Relaxed structures: R-3m RbLuS2(0001) on F-43m GaP(110)

10 cells of RbLuS2(0001) on 6 of GaP(110), with [1-100] along [1-1-2]; the film is strained by −2.7% and −4.7% in the plane and +2.5% along its normal. The learned potential PET-MAD placed the film on the substrate, for up to three pairs of terminations. DFT then relaxed up to 6 Å on each side of the interface, with the rest of the substrate held and the rest of the film rigid, and the same atoms of each slab alone.

The interface (60 Ga, 30 Lu, 60 P, 30 Rb and 60 S atoms), relaxed in r2SCAN+rVV10:
240
Lattice="3.8427 5.4344 0 -15.3709 10.8689 0 0 0 57.6" pbc="T T F"
P -0.006 1.202 7.04
P -7.692 6.637 7.04
P -3.849 6.637 7.04
P -0.006 6.637 7.04
P -11.534 12.071 7.04
P -7.692 12.071 7.04
Ga -1.927 2.338 7.64
Ga -9.613 7.773 7.64
Ga -5.77 7.773 7.64
Ga -1.927 7.773 7.64
Ga -13.455 13.207 7.64
Ga -9.613 13.207 7.64
Ga 0 0.001 9.089
Ga -7.686 5.435 9.089
Ga -3.843 5.435 9.089
Ga -0.001 5.435 9.089
Ga -11.529 10.87 9.089
Ga -7.686 10.87 9.089
P -5.766 4.078 9.175
P -1.923 4.078 9.175
P 1.919 4.078 9.175
P -13.452 9.512 9.175
P -9.609 9.512 9.175
P -5.766 9.512 9.175
P -0.001 1.336 11.067
Ga -1.92 2.704 11.104
P -7.686 6.77 11.067
P -3.843 6.77 11.067
P -0.001 6.77 11.067
Ga -9.606 8.138 11.104
Ga -5.763 8.138 11.104
Ga -1.92 8.138 11.104
P -11.529 12.204 11.067
P -7.686 12.204 11.067
Ga -13.448 13.572 11.104
Ga -9.606 13.572 11.104
Ga 0 0 13.003
P -5.764 4.076 13.003
P -1.921 4.076 13.003
P 1.921 4.076 13.003
Ga -7.685 5.434 13.003
Ga -3.843 5.434 13.003
Ga 0 5.434 13.003
P -13.45 9.51 13.003
P -9.607 9.51 13.003
P -5.764 9.51 13.003
Ga -11.528 10.869 13.003
Ga -7.685 10.869 13.003
P 0 1.359 14.924
Ga -1.921 2.717 14.924
Ga 1.921 2.717 14.924
P -7.685 6.793 14.924
P -3.843 6.793 14.924
P 0 6.793 14.924
Ga -9.607 8.152 14.924
Ga -5.764 8.152 14.924
Ga -1.921 8.152 14.924
P -11.528 12.227 14.924
P -7.685 12.227 14.924
Ga -9.607 13.586 14.924
Ga 0 0 16.845
P -5.764 4.076 16.845
P -1.921 4.076 16.845
P 1.921 4.076 16.845
Ga -7.685 5.434 16.845
Ga -3.843 5.434 16.845
Ga 0 5.434 16.845
P -13.45 9.51 16.845
P -9.607 9.51 16.845
P -5.764 9.51 16.845
Ga -11.528 10.869 16.845
Ga -7.685 10.869 16.845
P 0 1.359 18.767
Ga -1.921 2.717 18.767
Ga 1.921 2.717 18.767
P -7.685 6.793 18.767
P -3.843 6.793 18.767
P 0 6.793 18.767
Ga -9.607 8.152 18.767
Ga -5.764 8.152 18.767
Ga -1.921 8.152 18.767
P -11.528 12.227 18.767
P -7.685 12.227 18.767
Ga -9.607 13.586 18.767
P 1.92 4.049 20.716
P -1.921 4.057 20.699
Ga -3.844 5.418 20.663
Ga 0.002 5.413 20.663
P -9.607 9.49 20.71
P -5.772 9.491 20.716
P -1.92 9.491 20.709
Ga -3.845 10.849 20.671
Ga -11.526 10.857 20.672
Ga -7.69 10.856 20.672
P -9.601 14.923 20.724
Ga -11.526 16.28 20.671
P 0.002 1.339 22.609
Ga -1.914 2.713 22.649
P -7.688 6.777 22.611
P -3.85 6.82 22.576
P 0.004 6.793 22.588
P -11.523 12.247 22.598
P -7.685 12.23 22.608
Ga 1.913 2.732 22.699
Ga -9.601 8.153 22.672
Ga -5.78 8.174 22.697
Ga -1.914 8.165 22.68
Ga -9.598 13.617 22.718
Ga -3.862 5.042 24.024
Ga 0.018 5.044 24.087
Ga -3.85 10.438 24.099
Ga -11.529 10.475 24.064
Ga -7.662 10.475 24.107
Ga -11.539 15.878 24.108
P -1.933 3.958 24.657
P -9.597 9.371 24.708
P -1.91 9.359 24.738
P 1.907 3.911 24.773
P -5.769 9.343 24.78
P -9.594 14.822 24.793
Rb -7.862 7.681 27.74
Rb -4.785 5.422 27.823
Rb -11.072 9.656 27.817
Rb -13.99 12.01 27.777
Rb -1.755 3.177 27.886
S -0.842 1.217 30.033
S -3.935 3.409 30.035
S -0.462 5.046 30.017
S -7.005 5.593 29.991
S -3.533 7.225 30.013
S -10.073 7.744 30
S -6.609 9.399 29.994
S -13.18 9.932 30.009
S -9.703 11.556 29.977
S -12.765 13.745 30.022
Lu 0.428 3.046 31.5
Lu -2.647 5.228 31.496
Lu 0.798 6.829 31.489
Lu -5.724 7.4 31.477
Lu -2.284 9.016 31.478
Lu -8.797 9.568 31.468
Lu -5.35 11.18 31.465
Lu -11.873 11.734 31.48
Lu -8.433 13.343 31.457
Lu -11.501 15.519 31.496
S -1.769 3.206 33.005
S 1.694 4.843 33.014
S -4.847 5.387 32.999
S -1.379 7.025 33.005
S -7.918 7.555 32.989
S -4.456 9.196 32.998
S -10.993 9.715 32.983
S -7.53 11.363 32.986
S -14.06 11.896 33.007
S -10.595 13.524 32.999
Rb -0.883 1.196 35.372
Rb -3.958 3.369 35.372
Rb -0.499 5 35.372
Rb -7.032 5.543 35.372
Rb -3.573 7.173 35.372
Rb -10.106 7.717 35.372
Rb -6.648 9.347 35.372
Rb -13.18 9.891 35.372
Rb -9.722 11.521 35.372
Rb -12.796 13.695 35.372
S 0.401 3.014 37.773
S -2.673 5.188 37.773
S 0.786 6.818 37.773
S -5.747 7.362 37.773
S -2.289 8.992 37.773
S -8.821 9.535 37.773
S -5.363 11.166 37.773
S -11.895 11.709 37.773
S -8.437 13.339 37.773
S -11.511 15.513 37.773
Lu -1.78 3.189 39.269
Lu 1.678 4.82 39.269
Lu -4.855 5.363 39.269
Lu -1.396 6.994 39.269
Lu -7.929 7.537 39.269
Lu -4.47 9.167 39.269
Lu -11.003 9.711 39.269
Lu -7.545 11.341 39.269
Lu -14.077 11.885 39.269
Lu -10.619 13.515 39.269
S -0.888 1.192 40.766
S -3.962 3.365 40.766
S -0.503 4.996 40.766
S -7.036 5.539 40.766
S -3.578 7.17 40.766
S -10.11 7.713 40.766
S -6.652 9.343 40.766
S -13.184 9.887 40.766
S -9.726 11.517 40.766
S -12.8 13.691 40.766
Rb 0.397 3.007 43.165
Rb -2.677 5.181 43.165
Rb 0.782 6.811 43.165
Rb -5.751 7.355 43.165
Rb -2.292 8.985 43.165
Rb -8.825 9.528 43.165
Rb -5.367 11.159 43.165
Rb -11.899 11.702 43.165
Rb -8.441 13.332 43.165
Rb -11.515 15.506 43.165
S -1.79 3.18 45.509
S 1.664 4.804 45.502
S -4.864 5.354 45.509
S -1.41 6.978 45.502
S -7.938 7.528 45.509
S -4.484 9.152 45.502
S -11.012 9.701 45.509
S -7.558 11.325 45.502
S -14.086 11.875 45.509
S -10.632 13.499 45.502
Lu -0.909 1.168 47.018
Lu -3.983 3.342 47.018
Lu -0.508 4.993 47.019
Lu -7.057 5.516 47.018
Lu -3.582 7.167 47.019
Lu -10.132 7.689 47.018
Lu -6.656 9.341 47.019
Lu -13.206 9.863 47.018
Lu -9.731 11.515 47.019
Lu -12.805 13.688 47.019
S 0.38 2.99 48.517
S -2.694 5.163 48.517
S 0.748 6.771 48.521
S -5.768 7.337 48.517
S -2.326 8.945 48.521
S -8.842 9.511 48.517
S -5.4 11.119 48.521
S -11.917 11.685 48.517
S -8.474 13.293 48.521
S -11.549 15.466 48.521
Rb -1.818 3.136 50.629
Rb -4.892 5.31 50.629
Rb -7.966 7.484 50.629
Rb -11.04 9.657 50.629
Rb -14.115 11.831 50.629

The strained slab of R-3m RbLuS2(0001) alone (30 Lu, 30 Rb and 60 S atoms), relaxed in r2SCAN+rVV10:
120
Lattice="3.8427 5.4344 0 -15.3709 10.8689 0 0 0 35.84" pbc="T T F"
Rb -1.741 3.249 6.6
Rb -4.812 5.422 6.6
Rb -7.885 7.6 6.601
Rb -10.962 9.769 6.6
Rb -14.034 11.95 6.601
S -0.463 5.055 8.648
S -3.537 7.229 8.649
S -9.686 11.577 8.649
S -0.865 1.226 8.659
S -3.939 3.399 8.659
S -7.013 5.574 8.659
S -10.087 7.747 8.659
S -6.611 9.404 8.65
S -13.162 9.922 8.659
S -12.759 13.751 8.651
Lu -8.43 13.352 10.15
Lu 0.428 3.055 10.151
Lu -2.646 5.229 10.151
Lu 0.792 6.83 10.15
Lu -5.72 7.403 10.151
Lu -2.282 9.004 10.151
Lu -8.794 9.577 10.151
Lu -5.356 11.178 10.151
Lu -11.868 11.751 10.151
Lu -11.504 15.525 10.151
S -1.769 3.209 11.637
S 1.696 4.847 11.649
S -4.843 5.383 11.637
S -1.379 7.021 11.648
S -7.917 7.557 11.637
S -4.453 9.195 11.649
S -10.991 9.73 11.637
S -7.527 11.369 11.648
S -14.065 11.904 11.638
S -10.601 13.542 11.648
Rb -0.881 1.201 14.026
Rb -3.955 3.374 14.026
Rb -0.497 5.005 14.026
Rb -7.03 5.548 14.026
Rb -3.571 7.178 14.026
Rb -10.104 7.722 14.026
Rb -6.645 9.352 14.026
Rb -13.178 9.896 14.026
Rb -9.72 11.526 14.026
Rb -12.794 13.7 14.026
S 0.404 3.019 16.427
S -2.671 5.193 16.427
S 0.788 6.823 16.427
S -5.745 7.367 16.427
S -2.286 8.997 16.427
S -8.819 9.54 16.427
S -5.36 11.171 16.427
S -11.893 11.714 16.427
S -8.435 13.344 16.427
S -11.509 15.518 16.427
Lu -1.778 3.195 17.924
Lu 1.68 4.825 17.924
Lu -4.852 5.368 17.924
Lu -1.394 6.999 17.924
Lu -7.927 7.542 17.924
Lu -4.468 9.172 17.924
Lu -11.001 9.716 17.924
Lu -7.542 11.346 17.924
Lu -14.075 11.89 17.924
Lu -10.617 13.52 17.924
S -0.886 1.197 19.421
S -3.96 3.37 19.421
S -0.501 5.001 19.421
S -7.034 5.544 19.421
S -3.575 7.175 19.421
S -10.108 7.718 19.421
S -6.65 9.348 19.421
S -13.182 9.892 19.421
S -9.724 11.522 19.421
S -12.798 13.696 19.421
Rb 0.4 3.012 21.819
Rb -2.675 5.186 21.819
Rb 0.784 6.816 21.819
Rb -5.749 7.36 21.819
Rb -2.29 8.99 21.819
Rb -8.823 9.533 21.819
Rb -5.364 11.164 21.819
Rb -11.897 11.707 21.819
Rb -8.439 13.337 21.819
Rb -11.513 15.511 21.819
S -1.788 3.185 24.164
S 1.667 4.809 24.156
S -4.862 5.359 24.164
S -1.408 6.983 24.156
S -7.936 7.533 24.164
S -4.482 9.156 24.156
S -11.01 9.706 24.164
S -7.556 11.33 24.156
S -14.084 11.88 24.164
S -10.63 13.504 24.156
Lu -0.907 1.173 25.673
Lu -3.981 3.347 25.673
Lu -0.506 4.998 25.674
Lu -7.055 5.52 25.673
Lu -3.58 7.172 25.674
Lu -10.129 7.694 25.673
Lu -6.654 9.346 25.674
Lu -13.204 9.868 25.673
Lu -9.728 11.52 25.674
Lu -12.803 13.693 25.674
S 0.382 2.995 27.172
S -2.692 5.168 27.172
S 0.75 6.776 27.176
S -5.766 7.342 27.172
S -2.324 8.95 27.176
S -8.84 9.516 27.172
S -5.398 11.124 27.176
S -11.914 11.69 27.172
S -8.472 13.298 27.176
S -11.546 15.472 27.176
Rb -1.816 3.141 29.284
Rb -4.89 5.315 29.284
Rb -7.964 7.489 29.284
Rb -11.038 9.662 29.284
Rb -14.112 11.836 29.284
